Relaxed structures from a DFT study of these cases:
- C on O's site with added F near the interface of amorphous SiO2 on amorphous InGaZnO4 (model 2)
- C on O's site near the interface of amorphous SiO2 on amorphous InGaZnO4 (model 2)

They can include metastable forms and reference structures, such as a clean host or a free molecule. Learned potentials proposed many of the starting structures, and made any amorphous part.

A periodic cell (CGa20In20O149Si35Zn20, charge +4), relaxed in r2SCAN:
245
Lattice="11 0 0 0 11 0 0 0 26.7144" pbc="T T T"
In 10.919 9.069 0.008
O 1.257 6.882 0.067
O 3.554 9.073 0.131
Zn 8.968 1.115 0.153
O 6.963 1.333 0.217
Zn 10.768 3.405 0.476
O 7.208 3.824 0.568
O 6.656 6.774 0.648
Zn 5.826 0.009 0.92
O 6.747 9.355 0.851
O 9.683 10.539 0.956
Zn 2.744 7.619 1.148
Ga 2.52 10.485 1.098
O 9.851 7.856 1.35
Zn 2.462 2.459 1.618
Zn 10.962 6.3 1.633
O 3.85 6.218 1.7
O 9.652 2.405 1.845
O 1.473 9.077 1.817
O 4.19 10.997 1.827
O 1.075 4.05 1.872
O 9.124 5.329 1.957
O 1.599 0.808 2.164
In 8.459 9.188 2.173
Zn 10.535 0.613 2.396
In 5.692 6.556 2.482
In 7.957 3.434 2.595
O 3.472 3.22 3.027
In 2.751 5.161 3.118
O 1.18 6.642 3.203
O 7.357 7.664 3.284
O 6.69 2.038 3.47
In 0.059 3.288 3.517
Ga 4.502 10.19 3.487
O 8.865 10.785 3.466
O 6.848 5.085 3.571
Ga 8.549 6.147 3.571
Ga 1.489 8.458 3.588
O 3.391 8.707 3.802
O 6.298 10.182 3.789
Zn 4.866 2.343 3.983
Zn 1.94 0.788 4.258
O 0.141 1.415 4.315
O 9.356 4.068 4.335
O 4.478 6.171 4.361
O 3.849 0.574 4.522
Ga 7.369 0.618 4.462
O 9.679 7.034 4.649
O 0.809 9.824 4.773
O 1.563 4.431 4.956
Zn 6.847 8.596 4.992
Zn 10.003 10.797 5.058
Ga 5.843 5.143 5.254
Ga 3.768 7.59 5.399
In 0.189 6.012 5.489
O 4.667 3.608 5.61
O 8.729 1.183 5.734
O 1.786 7.539 5.672
O 8.348 9.532 5.912
Ga 2.844 3.512 6.022
O 5.024 8.934 5.962
O 6.194 1.039 6.224
O 6.689 6.769 6.152
O 2.366 1.714 6.274
In 9.121 3.176 6.286
O 7.174 4.253 6.292
Ga 1.433 9.201 6.412
In 4.406 0.034 6.523
O 9.74 5.202 6.96
O 3.982 6.578 7.009
Zn 6.1 2.861 7.199
Ga 7.929 5.795 7.182
O 2.784 9.943 7.34
Zn 7.755 0.641 7.409
O 0.059 10.912 7.375
Ga 1.041 1.615 7.535
O 10.871 2.947 7.48
Zn 5.513 7.657 7.527
Ga 8.398 8.902 7.542
O 2.752 3.962 7.809
O 0.292 8.899 8.032
O 8.037 2.463 8.122
O 8.717 7.297 8.151
Ga 3.033 5.719 8.285
O 1.199 6.08 8.417
C 10.911 10.113 8.371
Zn 10.944 4.568 8.531
O 4.524 0.722 8.621
O 8.037 10.222 8.742
Zn 3.402 2.479 8.91
O 5.413 3.273 8.956
O 7.174 5.533 8.952
O 5.456 8.753 9.032
O 1.725 1.34 9.202
In 3.682 9.874 9.294
Ga 0.815 7.535 9.435
Ga 8.642 2.858 9.8
O 4.114 5.94 9.784
Ga 8.727 6.337 9.829
Ga 5.685 4.868 9.86
Zn 9.632 10.662 9.935
O 2.418 8.212 9.981
O 9.947 1.591 10.115
O 9.518 4.578 10.084
O 10.288 7.456 10.324
In 5.444 1.591 10.445
In 6.842 9.032 10.544
Ga 0.676 2.006 10.566
O 3.731 2.704 10.841
O 1.036 3.804 10.868
O 7.42 2.321 11.105
O 7.859 7.239 11.176
O 3.552 10.584 11.233
Ga 3.657 7.183 11.264
O 6.126 10.832 11.308
O 8.741 9.866 11.478
Ga 2.74 3.939 11.677
O 5.949 4.869 11.676
Zn 10.613 4.722 11.948
O 5.309 7.999 11.904
In 1.699 10.157 11.936
O 0.868 1.071 12.12
O 2.983 5.71 12.248
In 9.63 8.078 12.351
In 7.628 0.52 12.528
O 2.758 8.27 12.593
Zn 6.938 3.521 12.681
O 10.78 6.396 12.803
In 6.702 6.47 12.816
In 4.359 9.638 13.08
Zn 1.456 7.003 13.334
O 0.292 9.207 13.274
O 2.575 3.422 13.422
O 6.18 1.977 13.481
O 8.108 4.846 13.506
O 10.346 3.551 13.59
O 9.086 0.813 13.833
O 8.13 7.686 13.832
In 0.905 2.141 13.92
O 2.436 10.552 13.956
O 5.75 10.604 14.188
In 3.471 5.041 14.318
O 5.26 6.246 14.39
Si 9.185 4.194 14.576
Si 1.102 9.892 14.581
Si 5.632 1.128 14.774
O 0.158 0.099 15.103
Si 9.511 0.065 15.179
O 4.132 1.558 15.198
O 2.166 6.441 15.151
O 8.895 9.594 15.3
O 8.314 3.102 15.386
Si 8.126 8.193 15.386
O 3.98 8.257 15.558
O 1.625 2.518 15.735
O 9.847 5.122 15.734
Si 5.26 7.251 15.709
O 1.351 8.824 15.74
O 6.552 8.18 15.789
O 6.585 1.312 16.067
Si 2.499 7.742 16.091
Si 3.147 2.409 16.154
O 3.881 3.97 16.17
O 9.157 0.868 16.51
Si 7.995 1.979 16.507
O 8.874 7.335 16.497
O 5.018 6.24 16.936
Si 9.392 5.925 17.083
Si 4.626 4.757 17.453
O 3.143 1.904 17.664
O 2.571 7.545 17.661
O 5.923 3.946 17.859
O 8.2 5.187 17.886
O 8.035 2.551 17.998
O 10.57 6.216 18.14
O 0.714 0.757 18.403
Si 7.406 3.932 18.519
O 3.595 4.823 18.659
Si 1.983 1.747 18.784
O 1.362 3.168 19.232
Si 2.577 7.909 19.249
O 9.844 9.748 19.247
O 2.98 9.445 19.504
Si 10.818 0.034 19.564
Si 10.842 6.537 19.719
O 1.131 7.498 19.811
O 2.855 1.079 19.974
O 3.652 7.016 20.04
O 7.372 3.908 20.119
Si 3.745 5.419 20.173
O 9.867 1.104 20.352
O 9.666 7.4 20.436
O 0.06 5.112 20.479
Si 2.519 10.608 20.542
Si 1.2 3.963 20.633
Si 9.259 8.959 20.587
O 0.921 10.506 20.642
O 5.181 5.136 20.773
O 7.664 9.002 20.938
O 2.578 4.723 21.034
Si 6.48 4.426 21.363
Si 9.337 0.549 21.789
O 0.929 2.833 21.767
O 9.772 9.94 21.838
O 7.716 0.485 21.918
O 3.143 10.515 22.002
O 7.325 5.512 22.177
Si 7.193 9.948 22.194
O 5.97 3.2 22.289
O 5.6 9.795 22.286
O 9.987 1.47 22.951
Si 4.384 10.563 22.994
Si 0.419 2.204 23.145
O 4.923 1.026 23.414
O 9.584 4.896 23.374
Si 8.246 5.835 23.442
O 8.877 7.331 23.364
Si 5.362 2.553 23.608
O 7.769 9.628 23.698
O 1.343 1.137 23.993
O 3.991 3.282 24.173
O 0.46 3.405 24.236
O 0.895 5.952 24.346
Si 8.85 8.611 24.341
O 3.847 9.85 24.346
Si 10.743 4.817 24.459
O 6.473 2.721 24.802
O 7.468 5.56 24.812
O 10.269 9.182 24.808
O 3.107 7.299 24.947
Si 3.976 8.614 25.341
O 5.543 8.218 25.399
Si 2.014 6.228 25.47
Si 1.166 1.167 25.601
Si 3.462 3.397 25.679
O 8.169 8.081 25.772
O 2.745 4.822 25.926
O 10.187 4.837 26.026
O 10.745 1.728 26.166
O 2.364 2.234 26.227
O 1.468 10.717 26.275
Si 6.331 2.775 26.404
Si 6.718 8.138 26.469
O 4.72 3.038 26.7
In 8.277 5.594 26.661

A periodic cell (CGa20In20O149Si35Zn20, charge +2), relaxed in r2SCAN:
245
Lattice="11 0 0 0 11 0 0 0 26.7144" pbc="T T T"
In 0.001 8.978 0.007
In 8.442 5.757 0.059
O 3.53 9.002 0.144
Zn 9.068 1.11 0.221
O 7.029 1.423 0.191
Zn 10.8 3.472 0.55
O 7.275 3.917 0.535
O 6.734 6.86 0.703
Zn 5.903 0.121 0.935
O 6.782 9.425 0.897
O 9.761 10.484 0.977
Ga 2.559 10.455 1.096
Zn 2.688 7.501 1.193
O 9.752 7.741 1.244
Zn 2.452 2.438 1.681
O 3.964 6.173 1.662
O 1.448 9.113 1.818
O 4.247 10.994 1.79
O 9.656 2.382 1.854
O 1.103 3.98 1.977
O 9.127 5.264 2.067
O 1.646 0.775 2.194
In 8.491 9.156 2.204
Zn 10.746 6.489 2.277
Zn 10.585 0.589 2.451
In 7.923 3.383 2.541
In 5.753 6.572 2.523
O 3.555 3.208 3.012
O 1.5 6.748 2.957
In 2.834 5.128 3.101
O 6.684 1.954 3.398
O 7.487 7.58 3.401
Ga 4.581 10.217 3.458
O 8.938 10.743 3.498
In 0.014 3.346 3.622
O 6.799 5.012 3.604
Ga 1.633 8.508 3.595
Ga 8.53 5.943 3.774
O 3.52 8.72 3.76
O 6.369 10.144 3.805
Zn 4.894 2.315 4.026
Zn 1.932 0.762 4.272
O 0.125 1.439 4.331
Ga 7.421 0.597 4.44
O 9.212 4.002 4.385
O 4.473 6.168 4.363
O 10.085 6.72 4.38
O 3.876 0.568 4.503
O 0.906 9.877 4.707
O 1.548 4.471 4.999
Zn 6.938 8.597 5.082
Zn 9.996 10.784 5.18
Ga 5.787 5.117 5.285
Ga 3.817 7.612 5.399
O 4.623 3.583 5.619
O 1.844 7.6 5.579
O 8.673 1.183 5.759
In 0.311 6.034 5.902
Ga 2.792 3.467 6.032
O 5.077 8.939 5.978
O 8.432 9.473 5.974
O 6.673 6.731 6.106
O 6.16 1.073 6.213
O 2.317 1.674 6.261
In 9.046 3.174 6.355
O 7.109 4.249 6.353
Ga 1.43 9.268 6.387
In 4.42 0.029 6.507
O 4.018 6.58 7.003
O 9.645 5.255 7.071
Zn 6.05 2.84 7.228
O 0.017 10.786 7.188
Ga 7.826 5.82 7.263
O 2.829 9.939 7.28
Zn 7.663 0.603 7.436
O 10.874 2.936 7.421
Ga 0.93 1.465 7.479
Zn 5.573 7.695 7.518
Ga 8.761 9.097 7.708
O 2.783 3.941 7.809
O 0.41 8.706 7.888
O 8.002 2.44 8.137
C 10.583 9.84 8.143
Ga 3.05 5.708 8.248
O 1.144 6.006 8.151
O 8.362 7.413 8.259
O 4.496 0.666 8.623
Zn 10.937 4.449 8.645
Zn 3.347 2.42 8.893
O 7.84 10.293 8.853
O 5.385 3.177 8.998
O 7.158 5.396 9.015
O 1.658 1.348 9.149
O 5.332 8.632 9.103
In 3.597 9.794 9.232
Ga 0.801 7.478 9.271
Ga 8.58 2.799 9.822
O 4.069 5.788 9.796
Ga 8.689 6.304 9.811
O 2.488 7.962 9.768
Ga 5.647 4.767 9.896
Zn 9.768 10.571 9.937
O 9.912 1.558 10.106
O 9.471 4.511 10.124
O 10.318 7.289 10.242
In 6.854 9.034 10.432
In 5.351 1.484 10.453
Ga 0.639 2.012 10.528
O 3.663 2.658 10.846
O 1.008 3.841 10.778
O 7.35 2.245 11.115
O 3.401 10.607 11.113
Ga 3.636 7.156 11.18
O 7.851 7.222 11.178
O 6.009 10.731 11.4
O 8.721 9.836 11.47
Ga 2.71 3.954 11.637
O 5.901 4.824 11.717
In 1.5 10.173 11.788
Zn 10.564 4.71 11.928
O 5.258 7.951 11.882
O 0.83 1.152 12.119
O 2.949 5.723 12.229
In 9.6 8.042 12.304
O 2.666 8.311 12.416
In 7.619 0.477 12.468
Zn 6.884 3.473 12.705
O 10.742 6.376 12.802
In 6.657 6.476 12.79
In 4.305 9.71 12.876
Zn 1.425 7.057 13.243
O 0.232 9.167 13.294
O 2.533 3.461 13.4
O 6.159 1.902 13.481
O 8.054 4.819 13.519
O 10.308 3.54 13.591
O 9.008 0.796 13.841
O 8.114 7.664 13.833
O 2.374 10.576 13.825
In 0.902 2.155 13.919
O 5.585 10.544 14.23
In 3.427 5.089 14.282
O 5.239 6.25 14.402
Si 1.084 9.914 14.518
Si 9.145 4.176 14.573
Si 5.581 1.072 14.771
O 0.133 0.121 15.058
O 2.125 6.504 15.103
Si 9.487 0.055 15.167
O 4.109 1.604 15.201
O 8.897 9.576 15.322
O 8.273 3.093 15.406
Si 8.119 8.177 15.377
O 3.972 8.269 15.577
O 1.606 2.553 15.743
O 9.824 5.096 15.736
Si 5.249 7.271 15.706
O 1.376 8.912 15.733
O 6.552 8.181 15.803
O 6.556 1.258 16.059
Si 2.479 7.784 16.062
Si 3.131 2.456 16.151
O 3.849 4.023 16.167
O 9.14 0.861 16.506
Si 7.953 1.949 16.502
O 8.859 7.316 16.499
O 5.025 6.27 16.953
Si 9.379 5.907 17.079
Si 4.616 4.787 17.444
O 2.525 7.555 17.639
O 3.149 1.953 17.666
O 5.903 3.954 17.852
O 8.2 5.16 17.893
O 7.975 2.519 18.003
O 10.552 6.207 18.145
O 0.737 0.784 18.41
Si 7.381 3.919 18.52
O 3.607 4.846 18.672
Si 2.005 1.775 18.794
Si 2.558 7.931 19.219
O 1.383 3.191 19.256
O 9.866 9.774 19.251
O 2.97 9.467 19.479
Si 10.841 0.059 19.569
Si 10.836 6.551 19.716
O 1.117 7.526 19.799
O 2.884 1.093 19.973
O 3.639 7.053 20.018
O 7.353 3.935 20.124
Si 3.762 5.461 20.177
O 9.896 1.134 20.354
O 9.661 7.422 20.429
O 0.082 5.137 20.491
Si 2.542 10.622 20.542
Si 9.272 8.987 20.589
O 0.944 10.535 20.649
Si 1.224 3.991 20.655
O 5.207 5.226 20.783
O 7.677 9.05 20.941
O 2.604 4.757 21.045
Si 6.474 4.457 21.383
Si 9.372 0.579 21.794
O 0.962 2.857 21.784
O 9.798 9.967 21.832
O 7.75 0.533 21.905
O 3.174 10.508 21.997
Si 7.22 10.001 22.203
O 5.906 3.219 22.255
O 7.323 5.481 22.267
O 5.629 9.853 22.307
O 10.033 1.486 22.956
Si 4.395 10.595 23.021
Si 0.458 2.23 23.172
O 4.899 1.075 23.419
O 9.617 4.948 23.395
O 8.846 7.379 23.364
Si 8.269 5.862 23.51
Si 5.342 2.603 23.613
O 7.819 9.701 23.695
O 1.391 1.179 24.019
O 3.99 3.346 24.188
O 0.478 3.434 24.244
O 0.949 5.969 24.264
Si 8.873 8.659 24.351
O 3.88 9.89 24.378
Si 10.786 4.856 24.476
O 6.491 2.784 24.763
O 3.218 7.309 24.806
O 10.309 9.184 24.807
O 7.571 5.62 24.922
Si 2.061 6.325 25.378
O 5.582 8.284 25.432
Si 4.001 8.625 25.355
Si 1.228 1.217 25.639
Si 3.489 3.487 25.71
O 8.178 8.181 25.776
O 2.754 4.912 25.92
O 10.262 4.877 26.041
O 10.812 1.78 26.205
O 2.414 2.304 26.253
O 1.542 10.762 26.272
Si 6.396 2.874 26.375
Si 6.747 8.211 26.51
O 1.304 7.096 26.593
O 4.784 3.14 26.683

A periodic cell (CGa20In20O149Si35Zn20, charge +3, net moment 1 μB), relaxed in r2SCAN:
245
Lattice="11 0 0 0 11 0 0 0 26.7144" pbc="T T T"
In 8.386 5.827 0.049
O 3.578 9.073 0.059
Zn 8.986 1.181 0.156
O 6.977 1.473 0.182
Zn 10.768 3.546 0.507
O 7.251 3.963 0.476
O 6.623 6.916 0.632
O 6.734 9.497 0.806
Zn 5.832 0.163 0.889
O 9.703 10.561 0.914
Zn 2.686 7.573 1.01
Ga 2.549 10.491 0.997
O 9.714 7.841 1.158
Zn 2.425 2.512 1.641
O 3.811 6.258 1.681
O 1.511 9.086 1.711
O 4.175 0.084 1.774
O 9.612 2.484 1.877
O 1.075 4.051 1.932
O 1.572 0.818 2.059
O 8.981 5.41 2.096
In 8.453 9.25 2.133
Zn 10.536 0.669 2.345
Zn 10.557 6.646 2.341
In 7.85 3.536 2.517
In 5.629 6.694 2.465
O 3.52 3.266 2.986
In 2.746 5.174 3.104
O 1.29 6.772 3.241
O 7.309 7.777 3.248
O 6.597 2.108 3.394
In 10.9 3.455 3.536
O 6.628 5.064 3.483
Ga 1.714 8.579 3.485
Ga 4.526 10.357 3.452
O 8.959 10.804 3.506
O 3.571 8.794 3.774
O 6.31 10.307 3.769
Ga 8.258 6.146 3.909
Zn 1.929 0.787 4.026
Zn 4.814 2.457 4.12
Ga 7.399 0.736 4.345
O 0.264 1.629 4.338
O 9.817 7.082 4.262
O 9.173 4.184 4.398
O 4.411 6.274 4.389
O 0.998 9.96 4.479
O 3.767 0.664 4.576
O 1.486 4.552 4.936
Zn 6.894 8.723 4.988
Zn 10.107 0.151 5.108
Ga 5.769 5.184 5.225
In 0.295 6.278 5.404
Ga 3.806 7.699 5.473
O 8.655 1.407 5.586
O 7.118 6.634 5.576
O 4.507 3.793 5.707
O 1.866 7.736 5.752
O 5.135 8.983 6.028
O 6.127 1.137 6.16
Ga 2.701 3.891 6.234
O 8.057 9.81 6.171
Ga 1.27 9.522 6.273
In 9.037 3.291 6.358
O 7.068 4.28 6.387
In 4.444 0.021 6.514
O 0.12 10.947 6.82
O 2.539 2.175 6.911
O 9.753 5.475 6.859
O 4.27 6.692 7.062
Zn 7.774 0.52 7.232
Zn 6.087 2.807 7.199
Ga 7.887 5.883 7.163
O 2.769 9.929 7.261
Ga 0.858 1.486 7.516
O 10.775 2.966 7.53
C 10.623 8.526 7.455
Zn 5.692 7.926 7.633
Ga 8.626 8.925 7.63
O 2.087 4.948 7.712
O 7.573 7.511 8.092
O 8.013 2.242 8.159
Zn 0.163 4.723 8.224
O 0.4 8.179 8.281
Ga 3.206 6.21 8.454
O 4.565 0.554 8.618
Zn 3.317 2.215 8.786
O 5.302 3.141 8.905
O 7.461 5.109 8.928
O 8.127 10.042 9.026
O 1.609 1.129 9.184
In 3.442 9.858 9.226
O 5.096 8.607 9.316
O 10.486 6.04 9.481
Ga 5.849 4.649 9.799
O 4.434 5.817 9.786
O 2.376 7.304 9.783
Ga 8.621 2.442 9.873
O 9.995 1.249 10.117
Ga 8.765 5.649 10.101
Zn 9.551 10.411 10.32
In 5.383 1.396 10.405
Ga 0.604 7.206 10.353
In 6.824 8.848 10.486
Ga 0.682 1.833 10.597
O 3.647 2.499 10.741
O 9.16 3.98 10.807
O 10.961 8.953 10.824
O 1.069 3.621 10.934
O 7.323 1.893 11.123
O 3.221 10.516 11.116
Ga 3.882 6.973 11.231
O 8.192 7.019 11.191
O 5.844 10.589 11.415
O 6.19 4.687 11.605
Ga 2.792 3.769 11.673
O 8.419 9.672 11.795
Zn 10.657 4.48 12.012
O 5.498 7.787 11.97
In 1.45 9.995 11.957
O 0.139 6.472 12.101
O 0.776 0.972 12.22
O 3.15 5.535 12.235
O 2.853 8.172 12.337
In 9.643 8.1 12.495
Zn 7.15 3.306 12.58
In 7.356 0.277 12.726
In 6.851 6.28 12.823
In 4.363 9.664 12.812
Zn 1.576 7.046 13.321
O 2.668 3.297 13.443
O 6.143 1.98 13.576
O 8.141 4.643 13.612
O 0.396 8.826 13.609
O 10.485 3.554 13.748
O 8.976 0.708 13.87
O 2.438 10.404 13.91
In 0.994 2.049 13.96
O 8.365 7.331 13.964
O 5.673 10.58 14.184
In 3.521 4.973 14.3
O 5.334 6.121 14.378
Si 9.241 4.087 14.692
Si 1.181 9.794 14.714
Si 5.594 1.096 14.835
O 0.159 0.014 15.068
O 2.187 6.456 15.108
O 8.982 9.431 15.211
Si 9.504 10.952 15.169
O 4.098 1.486 15.29
Si 8.22 8.039 15.432
O 8.482 2.962 15.549
O 4.069 8.141 15.584
Si 5.352 7.149 15.672
O 6.624 8.111 15.678
O 1.636 2.512 15.788
O 9.849 5.138 15.775
O 1.54 8.901 15.987
O 6.581 1.242 16.111
Si 2.597 7.69 16.143
Si 3.157 2.413 16.213
O 3.929 3.952 16.188
O 9.116 0.64 16.562
Si 8.018 1.822 16.593
O 8.847 7.293 16.689
O 5.202 6.159 16.936
Si 9.407 5.855 17.174
Si 4.708 4.715 17.475
O 3.166 1.956 17.734
O 2.694 7.386 17.697
O 5.95 3.837 17.931
O 8.253 5.027 17.929
O 8.025 2.383 18.092
O 10.599 6.138 18.209
O 0.719 0.795 18.377
Si 7.439 3.798 18.587
O 3.646 4.857 18.648
Si 1.975 1.778 18.815
Si 2.622 7.891 19.248
O 9.808 9.78 19.206
O 1.363 3.203 19.262
O 3.027 9.439 19.439
Si 10.82 0.036 19.518
Si 10.881 6.561 19.761
O 1.142 7.558 19.767
O 2.825 1.074 19.997
O 3.644 7.02 20.122
O 7.446 3.854 20.187
Si 3.81 5.424 20.172
O 9.926 1.137 20.326
O 9.688 7.435 20.432
O 0.923 10.428 20.547
Si 2.517 10.573 20.498
O 0.164 5.179 20.571
Si 9.255 8.992 20.562
Si 1.264 3.989 20.677
O 5.296 5.197 20.662
O 7.659 9.042 20.901
O 2.692 4.672 21.048
Si 6.512 4.447 21.374
Si 9.352 0.592 21.75
O 7.728 0.546 21.819
O 0.962 2.858 21.789
O 9.777 9.981 21.798
O 3.108 10.458 21.967
Si 7.182 10.023 22.133
O 5.878 3.249 22.243
O 7.299 5.52 22.248
O 5.589 9.896 22.214
O 9.983 1.509 22.922
Si 4.356 10.622 22.945
Si 0.405 2.251 23.16
O 4.832 1.11 23.331
O 8.824 7.417 23.331
O 9.576 4.978 23.366
Si 8.24 5.906 23.492
Si 5.289 2.622 23.58
O 7.757 9.734 23.635
O 1.332 1.202 24.007
O 3.94 3.368 24.154
O 0.409 3.45 24.238
O 0.92 5.981 24.19
Si 8.824 8.711 24.297
O 3.86 9.942 24.319
Si 10.741 4.89 24.446
O 6.433 2.785 24.738
O 3.197 7.346 24.742
O 10.252 9.273 24.734
O 7.54 5.67 24.902
Si 2.029 6.361 25.294
O 5.577 8.316 25.313
Si 4.003 8.662 25.258
Si 1.175 1.259 25.62
Si 3.446 3.527 25.674
O 8.149 8.23 25.733
O 2.717 4.958 25.872
O 10.224 4.947 26.013
O 10.769 1.823 26.219
O 2.371 2.342 26.227
O 1.488 10.782 26.215
Si 6.349 2.922 26.346
Si 6.701 8.262 26.439
O 1.266 7.159 26.491
In 10.953 9.034 26.628
O 4.738 3.198 26.655

A periodic cell (CGa20In20O149Si35Zn20, charge +1, net moment 1 μB), relaxed in r2SCAN:
245
Lattice="11 0 0 0 11 0 0 0 26.7144" pbc="T T T"
In 8.405 5.848 0.087
O 3.551 9.067 0.107
Zn 8.996 1.195 0.218
O 6.97 1.478 0.162
O 7.25 3.973 0.473
Zn 10.717 3.547 0.558
O 6.64 6.934 0.641
O 6.749 9.516 0.83
Zn 5.839 0.18 0.905
O 9.719 10.562 0.944
Ga 2.538 10.511 1.038
Zn 2.618 7.557 1.146
O 9.69 7.81 1.153
O 3.863 6.231 1.646
Zn 2.366 2.547 1.691
O 4.177 0.145 1.762
O 9.555 2.452 1.839
O 1.471 9.157 1.757
O 1.021 4.057 1.96
O 1.566 0.847 2.078
O 9.004 5.362 2.09
In 8.471 9.247 2.164
Zn 10.59 6.608 2.331
Zn 10.527 0.708 2.409
In 7.833 3.507 2.532
In 5.638 6.712 2.48
O 1.403 6.827 2.941
O 3.492 3.316 2.991
In 2.758 5.23 3.136
O 7.349 7.753 3.27
O 6.552 2.101 3.426
Ga 4.542 10.388 3.43
O 6.623 5.049 3.47
O 8.944 10.816 3.519
In 10.91 3.571 3.643
Ga 1.739 8.571 3.569
O 3.641 8.807 3.663
O 6.323 10.3 3.76
Ga 8.276 6.088 3.929
Zn 1.88 0.754 4.066
Zn 4.757 2.47 4.128
O 9.893 6.938 4.214
O 0.222 1.669 4.308
Ga 7.367 0.733 4.384
O 9.073 4.113 4.398
O 4.446 6.278 4.373
O 0.966 9.981 4.512
O 3.751 0.673 4.572
O 1.393 4.683 4.98
Zn 6.955 8.715 5
Zn 10.096 0.133 5.128
Ga 5.755 5.142 5.215
Ga 3.855 7.718 5.43
O 1.979 7.76 5.468
O 8.625 1.362 5.629
O 7.12 6.58 5.581
O 4.424 3.815 5.679
In 0.188 6.468 5.726
O 5.169 8.982 5.998
O 6.133 1.032 6.201
Ga 2.632 3.961 6.234
O 8.167 9.682 6.187
Ga 1.106 9.431 6.341
In 8.984 3.245 6.391
O 6.977 4.222 6.415
In 4.396 10.974 6.502
O 0.083 10.998 6.83
O 2.485 2.243 6.923
O 9.607 5.311 6.93
O 4.259 6.728 7.06
Zn 6.108 2.694 7.239
Ga 7.802 5.828 7.203
O 2.713 9.879 7.216
Zn 7.819 0.356 7.27
C 10.783 8.19 7.304
Ga 0.835 1.488 7.519
O 10.723 2.937 7.601
Zn 5.742 7.934 7.595
Ga 8.884 8.743 7.601
O 2.033 5.026 7.721
O 7.581 7.479 8.113
O 7.973 2.156 8.177
Zn 0.12 4.69 8.247
O 0.666 7.948 8.275
Ga 3.189 6.272 8.449
O 4.488 0.512 8.603
Zn 3.288 2.201 8.773
O 5.265 3.081 8.912
O 8.205 9.958 8.941
O 7.388 5.045 8.964
O 1.585 1.131 9.195
In 3.379 9.764 9.176
O 5.109 8.608 9.275
O 10.448 5.956 9.539
Ga 5.781 4.595 9.819
O 4.381 5.768 9.789
Ga 8.586 2.43 9.873
O 2.46 7.372 9.853
Ga 8.713 5.618 10.091
Ga 0.563 7.331 10.098
O 9.96 1.26 10.181
Zn 9.578 10.396 10.234
In 5.327 1.333 10.379
In 6.865 8.824 10.39
Ga 0.659 1.836 10.598
O 3.622 2.482 10.755
O 10.971 9.013 10.796
O 9.083 3.96 10.863
O 1.054 3.618 10.954
O 7.271 1.88 11.107
O 3.244 10.48 11.074
Ga 3.866 6.975 11.227
O 8.168 7.006 11.175
O 5.866 10.555 11.387
O 6.127 4.677 11.633
Ga 2.783 3.772 11.665
O 8.428 9.665 11.75
O 5.5 7.775 11.933
In 1.477 9.998 11.944
Zn 10.651 4.562 11.951
O 0.127 6.524 12.041
O 0.794 0.974 12.22
O 3.119 5.542 12.237
In 9.659 8.094 12.43
O 2.887 8.182 12.401
Zn 7.161 3.312 12.541
In 7.379 0.273 12.671
In 6.84 6.291 12.795
In 4.399 9.652 12.767
Zn 1.552 7.042 13.257
O 2.683 3.302 13.448
O 6.178 1.981 13.576
O 8.112 4.656 13.629
O 0.389 8.854 13.594
O 10.48 3.586 13.719
O 8.961 0.699 13.876
In 0.989 2.076 13.934
O 8.365 7.357 13.937
O 2.443 10.433 13.907
O 5.683 10.577 14.165
In 3.517 4.997 14.276
O 5.33 6.134 14.378
Si 9.239 4.096 14.672
Si 1.184 9.812 14.69
Si 5.618 1.09 14.813
O 0.159 0.025 15.071
O 2.178 6.471 15.088
O 8.988 9.434 15.248
Si 9.509 10.952 15.167
O 4.126 1.493 15.283
Si 8.221 8.041 15.409
O 8.499 2.968 15.548
O 4.072 8.149 15.605
Si 5.352 7.157 15.668
O 6.626 8.116 15.675
O 1.642 2.5 15.776
O 9.854 5.132 15.775
O 1.541 8.919 15.972
O 6.593 1.234 16.107
Si 2.585 7.699 16.119
Si 3.167 2.414 16.187
O 3.927 3.963 16.178
O 9.131 0.65 16.563
Si 8.028 1.824 16.579
O 8.832 7.282 16.673
O 5.212 6.164 16.937
Si 9.402 5.854 17.164
Si 4.711 4.718 17.459
O 3.178 1.96 17.715
O 2.668 7.387 17.68
O 5.952 3.838 17.92
O 8.259 5.026 17.939
O 8.024 2.383 18.086
O 10.589 6.152 18.207
O 0.74 0.792 18.382
Si 7.437 3.796 18.583
O 3.661 4.856 18.645
Si 1.999 1.776 18.804
Si 2.618 7.893 19.227
O 9.834 9.777 19.22
O 1.387 3.199 19.261
O 3.027 9.441 19.427
Si 10.842 0.039 19.527
Si 10.883 6.562 19.758
O 1.145 7.561 19.767
O 2.857 1.072 19.983
O 3.648 7.028 20.098
O 7.431 3.852 20.185
Si 3.824 5.434 20.164
O 9.942 1.143 20.321
O 9.699 7.439 20.445
Si 2.543 10.576 20.499
O 0.175 5.175 20.556
Si 9.273 8.999 20.581
O 0.948 10.445 20.561
Si 1.28 3.988 20.675
O 5.308 5.226 20.671
O 7.678 9.056 20.924
O 2.704 4.683 21.04
Si 6.513 4.452 21.384
O 7.746 0.56 21.812
Si 9.371 0.607 21.753
O 0.983 2.854 21.782
O 9.803 9.998 21.802
O 3.15 10.45 21.958
O 5.853 3.26 22.239
Si 7.209 10.04 22.162
O 7.318 5.507 22.263
O 5.618 9.898 22.261
O 9.999 1.533 22.913
Si 4.37 10.62 22.979
Si 0.426 2.267 23.17
O 4.837 1.119 23.334
O 8.803 7.447 23.327
O 9.605 5.021 23.369
Si 8.255 5.924 23.509
Si 5.279 2.637 23.592
O 7.813 9.781 23.651
O 1.343 1.219 24.015
O 3.929 3.376 24.161
O 0.43 3.483 24.218
O 0.937 6.008 24.211
Si 8.848 8.723 24.326
O 3.853 9.952 24.345
Si 10.761 4.915 24.465
O 6.434 2.81 24.729
O 3.207 7.368 24.754
O 10.286 9.241 24.768
O 7.568 5.685 24.92
Si 2.042 6.391 25.327
O 5.572 8.358 25.346
Si 3.99 8.68 25.316
Si 1.18 1.28 25.638
Si 3.443 3.543 25.691
O 8.139 8.256 25.734
O 2.728 4.979 25.877
O 10.232 4.949 26.018
O 10.765 1.844 26.199
O 2.365 2.371 26.232
O 1.508 10.809 26.224
Si 6.354 2.933 26.346
O 1.274 7.186 26.509
Si 6.705 8.286 26.465
O 4.744 3.207 26.647
In 10.974 9.047 26.694
